Relaxed point defects in ZnTi6N4 (Cmcm)

Each is one defect in a periodic cell, named by the atoms that it adds and removes. Nearby atoms may have rearranged, and its site needn't be the most stable one. Unless it was free, the lattice is the bulk crystal's, which may come from another functional.

One N vacancy (N39Ti60Zn10), relaxed in r2SCAN:
109
Lattice="-7.6417 -5.1027 0 7.6417 -5.1027 0 0 0 15.8533" pbc="T T T"
Ti 0 -10.204 0.001
Ti -4.585 -5.105 0
Ti -1.527 -5.105 -0.001
Ti 1.527 -5.105 -0.001
Ti 4.585 -5.105 0
N -1.528 -8.795 0.623
N 1.528 -8.795 0.623
N -3.055 -3.694 0.623
N 0 -3.694 0.621
N 3.055 -3.694 0.623
Ti -3.056 -7.358 1.258
Ti 0 -7.354 1.259
Ti 3.056 -7.358 1.258
Ti -1.528 -2.255 1.257
Ti 1.528 -2.255 1.257
N -4.584 -6.036 1.92
N -1.529 -6.035 1.916
N 1.529 -6.035 1.916
N 4.584 -6.036 1.92
N 0 -0.934 1.916
Ti -6.115 -4.736 2.334
Ti -3.056 -4.735 2.335
Ti 0 -4.737 2.333
Ti 3.056 -4.735 2.335
Ti 6.115 -4.736 2.334
Zn 0 -8.547 3.968
Ti -4.586 -6.527 3.967
Ti -1.531 -6.518 3.972
Ti 1.531 -6.518 3.972
Ti 4.586 -6.527 3.967
Zn -1.52 -3.455 3.966
Zn 1.52 -3.455 3.966
Zn -4.588 -3.449 3.96
Zn 4.588 -3.449 3.96
Ti 0 -1.417 3.961
Ti 0 -4.752 5.612
Ti -6.116 -4.727 5.587
Ti -3.058 -4.734 5.581
Ti 3.058 -4.734 5.581
Ti 6.116 -4.727 5.587
N -4.586 -6.036 6.007
N -1.532 -6.029 6.03
N 1.532 -6.029 6.03
N 4.586 -6.036 6.007
N 0 -0.93 6.008
Ti 0 -7.397 6.572
Ti -3.031 -7.359 6.674
Ti 3.031 -7.359 6.674
Ti -1.517 -2.256 6.674
Ti 1.517 -2.256 6.674
N -1.536 -8.789 7.317
N 1.536 -8.789 7.317
N -3.054 -3.685 7.298
N 0 -3.668 7.296
N 3.054 -3.685 7.298
Ti 0 -10.16 7.92
Ti -4.572 -5.113 7.921
Ti -1.55 -5.06 7.922
Ti 1.55 -5.06 7.922
Ti 4.572 -5.113 7.921
N -3.069 -6.524 8.554
N 3.069 -6.524 8.554
N -1.525 -1.405 8.551
N 1.525 -1.405 8.551
Ti -1.588 -7.955 9.217
Ti 1.588 -7.955 9.217
Ti 0 -2.871 9.191
Ti -3.052 -2.843 9.186
Ti 3.052 -2.843 9.186
N 0 -9.256 9.842
N -4.582 -4.183 9.84
N -1.53 -4.168 9.841
N 1.53 -4.168 9.841
N 4.582 -4.183 9.84
Ti -6.121 -5.474 10.261
Ti -3.038 -5.481 10.255
Ti 0 -5.484 10.285
Ti 3.038 -5.481 10.255
Ti 6.121 -5.474 10.261
Ti 0 -8.78 11.882
Zn -4.58 -6.753 11.887
Zn -1.541 -6.769 11.897
Zn 1.541 -6.769 11.897
Zn 4.58 -6.753 11.887
Ti -4.575 -3.696 11.892
Ti -1.526 -3.683 11.879
Ti 1.526 -3.683 11.879
Ti 4.575 -3.696 11.892
Zn 0 -1.651 11.894
Ti -6.114 -5.472 13.518
Ti -3.053 -5.472 13.521
Ti 0 -5.476 13.51
Ti 3.053 -5.472 13.521
Ti 6.114 -5.472 13.518
N 0 -9.274 13.935
N -4.583 -4.174 13.94
N -1.527 -4.172 13.932
N 1.527 -4.172 13.932
N 4.583 -4.174 13.94
Ti -1.53 -7.954 14.594
Ti 1.53 -7.954 14.594
Ti 0 -2.852 14.592
Ti -3.054 -2.849 14.596
Ti 3.054 -2.849 14.596
N -3.057 -6.515 15.231
N 0 -6.515 15.228
N 3.057 -6.515 15.231
N -1.529 -1.412 15.229
N 1.529 -1.412 15.229
